Relaxed structures from a DFT study of Ta(NtBu)(NEtMe)3 adsorbed on α-cristobalite SiO2(101) with 4.9 single silanols per nm²

They can include metastable forms and reference structures, such as a clean host or a free molecule. Learned potentials proposed many of the starting structures, and made any amorphous part.

A slab (C13H49N4O64Si32Ta), relaxed in r2SCAN+rVV10 with the first 40 atoms held:
163
Lattice="12.8567 0 0 -2.0524 12.6918 0 0 0 32" pbc="T T F"
H 7.08 2.814 5
H 3.353 5.987 5
H -0.375 9.16 5
H 8.755 12.333 5
H 1.73 0.184 5.474
H 10.859 3.357 5.474
H 7.132 6.53 5.474
H 3.405 9.703 5.474
O 5.86 1.102 6.332
O 2.133 4.275 6.332
O 11.262 7.448 6.332
O 7.535 10.621 6.332
Si 6.589 2.542 6.355
Si 2.862 5.715 6.355
Si -0.866 8.888 6.355
Si 8.264 12.061 6.355
Si 2.254 0.294 6.843
O 9.267 0.518 6.773
Si 11.383 3.467 6.843
O 5.539 3.691 6.773
Si 7.656 6.64 6.843
O 1.812 6.864 6.773
Si 3.929 9.813 6.843
O 10.941 10.037 6.773
O 0 2.816 6.898
O 9.129 5.989 6.898
O 5.402 9.162 6.898
O 1.675 12.335 6.898
Si 5.232 0.017 7.345
O 2.383 1.84 7.29
Si 1.505 3.19 7.345
O 11.512 5.013 7.29
Si 10.634 6.363 7.345
O 7.785 8.186 7.29
Si 6.907 9.536 7.345
O 4.058 11.358 7.29
O 7.806 2.577 7.414
O 4.078 5.75 7.414
O 0.351 8.923 7.414
O 9.48 12.096 7.414
Si 1.645 8.066 7.847
Si 9.104 1.718 7.857
O 10.408 2.672 7.864
Si 5.376 4.894 7.858
O 6.683 5.843 7.864
O 2.955 9.013 7.867
Si 10.781 11.239 7.854
O -0.774 12.195 7.863
O 5.261 0.657 8.823
O 1.548 3.825 8.825
O 10.643 6.992 8.831
O 6.966 10.146 8.833
O 1.378 7.502 9.335
O 8.906 1.157 9.362
O 5.168 4.363 9.373
O 10.609 10.681 9.36
O 0.069 2.142 10.2
O 1.789 11.629 10.213
Si 4.602 0.37 10.261
Si 0.861 3.555 10.251
O 9.209 5.316 10.262
Si 9.989 6.739 10.281
O 5.517 8.467 10.25
Si 6.303 9.882 10.276
O 3.564 1.558 10.608
O -0.166 4.753 10.577
O 8.976 7.943 10.64
O 5.272 11.097 10.558
Si 9.366 1.342 10.906
Si 5.621 4.541 10.919
Si 1.906 7.662 10.852
Si 11.078 10.889 10.898
O 3.38 7.028 10.958
O 10.852 0.758 11.137
O 7.1 3.939 11.136
O -0.304 10.289 11.153
O 9.453 2.901 11.32
O 2.038 9.213 11.295
O -1.673 12.454 11.293
O 5.767 0.386 11.382
Si 12.398 1.136 11.364
O 2.007 3.549 11.396
Si 8.645 4.298 11.397
O 5.704 6.084 11.398
O 11.162 6.741 11.395
Si 4.878 7.484 11.374
O 7.443 9.905 11.421
Si 1.253 10.621 11.374
Si 3.329 2.683 11.75
Si -0.385 5.862 11.738
Si 5.027 12.19 11.724
O 8.338 0.512 11.842
O 4.589 3.693 11.84
O 0.892 6.853 11.823
Si 8.787 9.074 11.793
O 10.027 10.109 11.837
O -0.237 1.875 12.807
O 4.948 8.295 12.769
O 1.52 11.352 12.812
O 8.818 4.999 12.86
O -0.688 5.105 13.148
H 4.884 10.449 13.123
O 4.684 11.399 13.105
H 0.66 1.811 13.164
O 2.996 1.948 13.166
H -0.476 4.163 13.188
H 9.721 5.056 13.199
H 2.424 11.274 13.152
H 3.304 1.038 13.264
H 3.616 5.655 13.34
H 8.389 7.465 13.275
O 8.673 8.385 13.255
H 4.587 7.853 13.618
H 0.282 8.405 13.816
H 2.286 6.636 13.956
H 5.782 5.834 14.29
C 3.153 6.047 14.257
H -1.275 8.907 14.496
H 0.113 10.01 14.537
H 1.921 4.315 14.596
C -0.191 8.966 14.624
N 4.103 6.959 14.921
C 2.702 4.874 15.116
H 6.083 10.66 15.115
C 5.375 6.285 15.205
H 3.515 4.177 15.322
H 0.176 6.335 15.28
H 4.201 12.109 15.397
H 6.122 6.998 15.567
H 1.819 11.283 15.592
H 6.058 9.034 15.767
H 5.276 5.497 15.958
H 11.515 6.889 15.991
C 0.226 8.389 15.982
C 5.728 10.062 15.962
H 2.292 5.23 16.065
C -0.254 6.936 16.08
N 1.663 8.421 16.102
N 4.279 10.145 16.099
Ta 3.423 8.35 16.281
C 3.86 11.529 16.264
C 2.366 11.694 16.442
H 4.17 0.061 16.538
H 6.247 10.413 16.865
H 0.034 6.501 17.04
H 11.36 9.168 17.044
H -0.099 10.255 17.045
C -0.407 9.211 17.11
H 4.381 11.948 17.139
H 2.018 11.175 17.337
H 5.79 8.062 17.907
N 3.733 7.625 18.099
H -0.101 8.819 18.082
H 1.861 6.83 18.494
C 5.071 7.729 18.661
H 5.417 6.754 19.03
C 2.748 7.132 19.053
H 3.145 6.231 19.543
H 5.126 8.445 19.49
H 1.948 9.052 19.625
C 2.354 8.161 20.107
H 3.204 8.461 20.722
H 1.592 7.752 20.774

A slab (C13H49N4O64Si32Ta), relaxed in r2SCAN+rVV10 with the first 40 atoms held:
163
Lattice="12.8567 0 0 -2.0524 12.6918 0 0 0 32" pbc="T T F"
H 7.08 2.814 5
H 3.353 5.987 5
H -0.375 9.16 5
H 8.755 12.333 5
H 1.73 0.184 5.474
H 10.859 3.357 5.474
H 7.132 6.53 5.474
H 3.405 9.703 5.474
O 5.86 1.102 6.332
O 2.133 4.275 6.332
O 11.262 7.448 6.332
O 7.535 10.621 6.332
Si 6.589 2.542 6.355
Si 2.862 5.715 6.355
Si -0.866 8.888 6.355
Si 8.264 12.061 6.355
Si 2.254 0.294 6.843
O 9.267 0.518 6.773
Si 11.383 3.467 6.843
O 5.539 3.691 6.773
Si 7.656 6.64 6.843
O 1.812 6.864 6.773
Si 3.929 9.813 6.843
O 10.941 10.037 6.773
O 0 2.816 6.898
O 9.129 5.989 6.898
O 5.402 9.162 6.898
O 1.675 12.335 6.898
Si 5.232 0.017 7.345
O 2.383 1.84 7.29
Si 1.505 3.19 7.345
O 11.512 5.013 7.29
Si 10.634 6.363 7.345
O 7.785 8.186 7.29
Si 6.907 9.536 7.345
O 4.058 11.358 7.29
O 7.806 2.577 7.414
O 4.078 5.75 7.414
O 0.351 8.923 7.414
O 9.48 12.096 7.414
Si 1.645 8.065 7.842
Si 9.105 1.718 7.857
O 10.408 2.672 7.864
Si 5.377 4.894 7.86
O 6.682 5.845 7.863
O 2.953 9.015 7.867
Si 10.782 11.239 7.851
O -0.774 12.196 7.862
O 5.257 0.657 8.826
O 1.532 3.829 8.825
O 10.666 7.004 8.82
O 6.94 10.137 8.842
O 1.384 7.473 9.318
O 8.912 1.153 9.362
O 5.183 4.364 9.377
O 10.611 10.67 9.352
O 0.062 2.164 10.224
O 9.198 5.331 10.214
O 1.765 11.666 10.234
Si 4.596 0.395 10.269
Si 0.852 3.576 10.26
Si 9.979 6.753 10.252
O 5.48 8.488 10.29
Si 6.287 9.889 10.296
O 3.572 1.595 10.617
O -0.169 4.778 10.598
O 8.967 7.966 10.573
O 5.279 11.116 10.602
Si 1.902 7.665 10.832
Si 9.373 1.356 10.904
Si 5.636 4.558 10.925
Si 11.076 10.887 10.889
O 3.363 7.011 10.988
O 10.853 0.763 11.151
O 7.115 3.96 11.158
O 2.051 9.226 11.219
O -0.309 10.28 11.155
O 9.47 2.922 11.291
O -1.671 12.454 11.266
O 5.756 0.401 11.396
Si 12.402 1.136 11.374
O 2.008 3.585 11.395
Si 8.667 4.319 11.373
O 5.715 6.102 11.389
O 11.133 6.761 11.386
Si 4.86 7.481 11.404
O 7.437 9.895 11.435
Si 1.248 10.62 11.367
Si -0.405 5.902 11.741
Si 3.331 2.725 11.752
O 4.597 3.722 11.848
O 0.863 6.905 11.818
Si 8.79 9.061 11.763
O 10.018 10.112 11.823
Si 5.025 12.224 11.753
O 8.333 0.55 11.851
O -0.22 1.838 12.83
O 8.899 5.046 12.815
O 4.916 8.263 12.813
O 1.52 11.271 12.838
H 9.809 5.072 13.144
H 2.447 11.272 13.119
H 0.686 1.788 13.166
O 2.976 2.012 13.176
O -0.731 5.184 13.167
H 8.537 7.357 13.169
O 8.71 8.306 13.19
O 4.668 11.472 13.156
H 3.369 1.15 13.349
H -0.402 4.287 13.296
H 4.974 10.557 13.254
H 2.662 6.074 13.368
H 4.441 7.888 13.624
H 2.069 8.408 13.685
H 6.511 5.096 14.166
H 4.075 5.451 14.216
C 3.126 5.97 14.357
C 2.315 8.249 14.739
H 2.068 4.144 14.809
H 6.999 8.851 14.828
H 6.696 10.579 14.805
H 7.292 3.708 14.931
N 3.426 7.307 14.888
C 6.541 4.489 15.072
H 2.594 9.23 15.145
H 5.566 4.016 15.211
H 1.402 7.921 15.248
C 2.22 5.133 15.25
H 8.282 6.656 15.252
H 1.24 5.596 15.382
C 6.777 9.704 15.468
H 8.867 10.022 15.891
H 4.775 11.454 15.926
H 9.03 5.215 15.968
C 8.271 5.988 16.113
N 5.487 9.476 16.114
H 2.676 4.998 16.234
C 6.883 5.362 16.285
N 5.9 6.404 16.404
C 7.929 9.916 16.441
Ta 4.677 7.687 16.452
C 4.913 10.681 16.693
H 8.532 6.573 16.996
H 7.793 10.813 17.049
H 8.016 9.056 17.108
H 3.934 10.475 17.136
H 7.59 3.691 17.481
H 2.289 8.867 17.506
H 5.538 11.101 17.49
C 6.863 4.503 17.555
H 5.871 4.071 17.703
N 3.778 7.547 18.213
H 7.11 5.11 18.428
C 2.541 8.288 18.401
H 3.487 4.814 18.588
H 1.686 7.628 18.593
H 2.621 8.995 19.238
H 5.189 6.468 19.282
C 4.131 6.72 19.361
C 3.316 5.437 19.467
H 2.246 5.637 19.542
H 4.008 7.315 20.278
H 3.61 4.869 20.352

A slab (C13H49N4O64Si32Ta), relaxed in r2SCAN+rVV10 with the first 40 atoms held:
163
Lattice="12.8567 0 0 -2.0524 12.6918 0 0 0 32" pbc="T T F"
H 7.08 2.814 5
H 3.353 5.987 5
H -0.375 9.16 5
H 8.755 12.333 5
H 1.73 0.184 5.474
H 10.859 3.357 5.474
H 7.132 6.53 5.474
H 3.405 9.703 5.474
O 5.86 1.102 6.332
O 2.133 4.275 6.332
O 11.262 7.448 6.332
O 7.535 10.621 6.332
Si 6.589 2.542 6.355
Si 2.862 5.715 6.355
Si -0.866 8.888 6.355
Si 8.264 12.061 6.355
Si 2.254 0.294 6.843
O 9.267 0.518 6.773
Si 11.383 3.467 6.843
O 5.539 3.691 6.773
Si 7.656 6.64 6.843
O 1.812 6.864 6.773
Si 3.929 9.813 6.843
O 10.941 10.037 6.773
O 0 2.816 6.898
O 9.129 5.989 6.898
O 5.402 9.162 6.898
O 1.675 12.335 6.898
Si 5.232 0.017 7.345
O 2.383 1.84 7.29
Si 1.505 3.19 7.345
O 11.512 5.013 7.29
Si 10.634 6.363 7.345
O 7.785 8.186 7.29
Si 6.907 9.536 7.345
O 4.058 11.358 7.29
O 7.806 2.577 7.414
O 4.078 5.75 7.414
O 0.351 8.923 7.414
O 9.48 12.096 7.414
Si 5.378 4.895 7.849
Si 1.648 8.064 7.849
Si 10.778 11.238 7.848
Si 9.105 1.717 7.855
O 10.407 2.674 7.864
O 6.682 5.847 7.864
O 2.953 9.016 7.865
O -0.774 12.192 7.864
O 5.258 0.652 8.829
O 1.545 3.804 8.839
O 10.641 7.004 8.828
O 6.956 10.17 8.823
O 1.424 7.482 9.338
O 10.569 10.661 9.34
O 8.919 1.141 9.354
O 5.178 4.34 9.351
O 0.067 2.135 10.236
O 5.483 8.506 10.228
O 1.784 11.653 10.23
Si 4.609 0.385 10.28
Si 0.879 3.537 10.28
O 9.249 5.316 10.261
Si 10.007 6.75 10.288
Si 6.287 9.913 10.261
O 3.601 1.592 10.644
O -0.124 4.753 10.624
O 5.258 11.118 10.567
O 8.984 7.94 10.667
Si 9.395 1.328 10.892
Si 5.676 4.541 10.877
Si 1.947 7.664 10.858
Si 11.085 10.851 10.861
O 3.419 7.027 11.018
O -0.302 10.21 11.037
O 10.868 0.713 11.131
O 7.141 3.903 11.085
O 9.501 2.889 11.291
O 5.796 6.095 11.303
Si 4.94 7.462 11.348
O 2.087 9.226 11.252
Si 1.232 10.597 11.334
O -1.641 12.413 11.254
O 5.768 0.379 11.409
Si 12.416 1.086 11.368
O 2.016 3.503 11.434
Si 8.681 4.28 11.375
O 11.193 6.754 11.388
O 7.436 9.915 11.395
O 8.351 0.527 11.838
Si 3.388 2.721 11.789
O 4.63 3.756 11.829
Si -0.351 5.888 11.758
O 0.922 6.884 11.838
Si 8.778 9.094 11.796
O 10.05 10.089 11.834
Si 5.04 12.199 11.752
O -0.228 1.762 12.841
O 5.144 8.109 12.826
O 1.342 11.254 12.812
O 8.803 4.943 12.85
H 4.948 9.05 12.941
H 9.678 5.22 13.148
O 4.774 11.334 13.092
H 0.663 1.687 13.204
O -0.67 5.181 13.19
H 2.22 11.37 13.194
O 3.157 2.066 13.254
H -0.415 4.257 13.282
O 8.63 8.481 13.285
H 7.813 8.008 13.472
H 6.282 3.1 13.702
H 7.015 1.504 13.79
H 3.936 1.772 13.764
H 7.196 11.691 13.891
H 4.877 11.661 14.041
C 6.643 2.33 14.396
H 8.615 3.178 14.578
H 3.448 9.642 14.555
H 9.407 0.487 14.833
H 6.112 9.641 14.916
H 0.989 10.021 14.873
C 7.421 12.091 14.88
H 0.222 12.283 14.868
H 4.426 3.653 15.006
H 8.451 11.816 15.12
N 5.507 1.843 15.199
C 7.791 2.885 15.228
H 2.656 8.276 15.343
C 2.932 9.325 15.462
C 1.697 10.162 15.697
N 5.109 12 15.719
C 4.759 2.96 15.787
H 7.498 3.77 15.796
N 1.97 11.589 15.842
C 0.722 12.351 15.84
H 8.153 2.123 15.922
C 6.504 9.992 15.871
C 6.469 11.523 15.942
H 2.953 0.721 16.047
H 7.532 9.634 15.965
Ta 5.575 0.075 16.173
H 3.872 2.607 16.316
H 3.637 9.409 16.29
H 5.364 3.527 16.503
H 1.181 9.826 16.61
H 0.04 11.98 16.616
H 5.905 9.555 16.672
C 6.935 11.968 17.33
H 8.995 0.366 17.404
H 7.945 11.603 17.534
H 7.012 1.849 17.911
N 5.412 0.527 18.098
H 6.261 11.572 18.091
H 1.642 12.091 18.504
C 6.297 1.536 18.68
H 5.701 2.428 18.928
C 4.405 0.041 19.024
H 3.852 0.879 19.472
H 7.617 0.175 19.734
H 2.79 12.15 19.842
C 7.056 1.089 19.923
H 7.759 1.867 20.226
H 6.382 0.913 20.762

A slab (C13H49N4O64Si32Ta), relaxed in r2SCAN+rVV10 with the first 40 atoms held:
163
Lattice="12.8567 0 0 -2.0524 12.6918 0 0 0 32" pbc="T T F"
H 7.08 2.814 5
H 3.353 5.987 5
H -0.375 9.16 5
H 8.755 12.333 5
H 1.73 0.184 5.474
H 10.859 3.357 5.474
H 7.132 6.53 5.474
H 3.405 9.703 5.474
O 5.86 1.102 6.332
O 2.133 4.275 6.332
O 11.262 7.448 6.332
O 7.535 10.621 6.332
Si 6.589 2.542 6.355
Si 2.862 5.715 6.355
Si -0.866 8.888 6.355
Si 8.264 12.061 6.355
Si 2.254 0.294 6.843
O 9.267 0.518 6.773
Si 11.383 3.467 6.843
O 5.539 3.691 6.773
Si 7.656 6.64 6.843
O 1.812 6.864 6.773
Si 3.929 9.813 6.843
O 10.941 10.037 6.773
O 0 2.816 6.898
O 9.129 5.989 6.898
O 5.402 9.162 6.898
O 1.675 12.335 6.898
Si 5.232 0.017 7.345
O 2.383 1.84 7.29
Si 1.505 3.19 7.345
O 11.512 5.013 7.29
Si 10.634 6.363 7.345
O 7.785 8.186 7.29
Si 6.907 9.536 7.345
O 4.058 11.358 7.29
O 7.806 2.577 7.414
O 4.078 5.75 7.414
O 0.351 8.923 7.414
O 9.48 12.096 7.414
Si 9.105 1.72 7.856
O 10.409 2.674 7.864
Si 5.376 4.89 7.855
O 6.679 5.846 7.865
Si 1.645 8.064 7.85
O 2.954 9.013 7.866
Si 10.783 11.238 7.852
O -0.775 12.196 7.863
O 5.261 0.662 8.819
O 1.542 3.87 8.802
O 10.671 7.013 8.818
O 6.904 10.136 8.849
O 1.392 7.493 9.339
O 8.923 1.168 9.367
O 5.189 4.303 9.352
O 10.612 10.668 9.354
O 0.122 2.162 10.173
Si 0.871 3.598 10.233
O 9.188 5.36 10.207
Si 4.628 0.395 10.273
Si 9.989 6.769 10.251
Si 6.277 9.935 10.326
O 1.826 11.65 10.257
O 5.475 8.53 10.376
O 3.575 1.579 10.609
O -0.178 4.771 10.585
O 8.988 7.986 10.585
O 5.299 11.174 10.663
Si 9.414 1.391 10.896
Si 5.658 4.509 10.89
Si 1.912 7.657 10.862
Si -1.754 10.884 10.883
O 3.374 6.997 10.988
O 10.9 0.802 11.119
O 7.142 3.922 11.138
O -0.28 10.286 11.134
Si 12.455 1.153 11.333
O 9.529 2.96 11.275
O 2.042 3.628 11.347
O 5.76 6.071 11.272
O 2.063 9.211 11.276
O -1.647 12.453 11.254
O 5.801 0.456 11.379
Si 8.683 4.332 11.359
O 11.141 6.761 11.388
Si 4.875 7.42 11.398
O 7.465 9.946 11.43
Si 1.278 10.616 11.388
Si 3.33 2.727 11.722
Si -0.402 5.888 11.739
O 4.626 3.69 11.841
O 0.876 6.873 11.833
Si 8.797 9.088 11.762
O 10.053 10.108 11.834
Si 5.066 12.296 11.815
O 8.388 0.615 11.878
O -0.135 1.877 12.774
O 8.914 5.054 12.809
O 4.837 7.954 12.921
O 1.507 11.298 12.852
H 0.791 1.858 13.07
O 2.878 2.016 13.125
H 9.83 5.042 13.125
O -0.76 5.141 13.144
H 8.701 7.388 13.209
O 8.592 8.345 13.189
H 2.412 11.259 13.195
O 4.709 11.581 13.207
H 3.26 1.151 13.315
H -0.424 4.243 13.253
H 5.636 8.267 13.353
H 10.917 0.013 13.485
H 7.264 2.9 13.562
H 5.374 1.342 13.809
H 5.116 11.659 14.115
H 7.776 11.506 14.158
H 10.735 2.369 14.398
H 6.445 9.581 14.384
C 8.516 12.263 14.424
H 10.106 10.808 14.521
C 7.35 2.95 14.653
H 3.833 9.74 14.711
C 5.421 1.565 14.886
H 8.406 3.092 14.892
H 4.909 2.529 15.015
H 6.807 3.842 14.991
C 9.685 11.6 15.142
N 9.898 0.6 15.216
N 6.813 1.743 15.27
H 3.636 0.47 15.414
C 10.672 1.827 15.351
C 6.46 9.301 15.44
H 10.484 12.31 15.362
H 6.31 8.222 15.536
H 3.071 12.204 15.495
C 4.696 0.496 15.678
H 11.696 1.625 15.683
H 7.458 9.544 15.81
C 3.992 9.601 15.78
N 5.558 11.489 15.894
H 3.88 8.536 15.995
Ta 8.133 0.52 16.1
H 10.22 2.487 16.097
H 9.352 11.158 16.084
C 5.386 10.085 16.201
H 3.22 10.143 16.33
H 4.766 0.698 16.75
C 5.559 9.858 17.705
H 7.214 2.836 17.919
N 8.43 1.133 17.975
H 5.453 8.799 17.953
H 6.547 10.191 18.029
H 7.807 12.331 18.198
H 4.805 10.422 18.258
C 7.821 2.275 18.631
C 9.409 0.437 18.802
H 8.59 2.95 19.034
H 10.228 1.13 19.053
H 7.17 1.984 19.464
H 5.95 11.875 19.866
C 6.793 12.532 20.086
H 7.559 11.95 20.601
H 8.505 0.617 20.771

The free adsorbate (C13H33N4Ta), relaxed in r2SCAN+rVV10:
51
C13H33N4Ta
Ta 0.672 0.029 -0.139
C -3.03 -1.302 -0.661
C -2.515 0.136 -0.516
C -2.877 0.931 -1.777
C -3.161 0.787 0.713
N -1.09 0.109 -0.353
H -2.586 -1.775 -1.538
H -4.117 -1.319 -0.768
H -2.758 -1.889 0.219
H -3.959 0.937 -1.933
H -2.401 0.484 -2.651
H -2.535 1.963 -1.693
H -2.79 1.805 0.844
H -4.248 0.823 0.609
H -2.918 0.216 1.612
C 0.046 -3.452 -2.006
C 0.617 -2.094 -2.402
N 1.341 -1.423 -1.331
C 2.616 -2.047 -1.025
H -0.617 -3.342 -1.146
H 0.83 -4.164 -1.746
H -0.527 -3.88 -2.831
H -0.198 -1.439 -2.718
H 1.285 -2.214 -3.269
H 3.288 -2.03 -1.895
H 2.508 -3.089 -0.702
H 3.123 -1.522 -0.209
C -0.166 3.366 0.164
C 1.171 3.156 -0.516
N 1.596 1.768 -0.542
C 2.962 1.66 -1.028
H -0.417 4.428 0.185
H -0.139 2.998 1.193
H -0.955 2.83 -0.36
H 1.134 3.556 -1.542
H 1.94 3.745 0.008
H 3.663 2.205 -0.379
H 3.291 0.619 -1.074
H 3.063 2.069 -2.043
C -0.466 0.158 3.683
C 0.041 -0.932 2.744
N 1.006 -0.455 1.764
C 2.321 -0.204 2.327
H -1.198 -0.249 4.385
H 0.342 0.599 4.268
H -0.946 0.952 3.107
H -0.805 -1.363 2.205
H 0.494 -1.744 3.332
H 2.754 -1.12 2.753
H 3.01 0.16 1.559
H 2.303 0.558 3.116
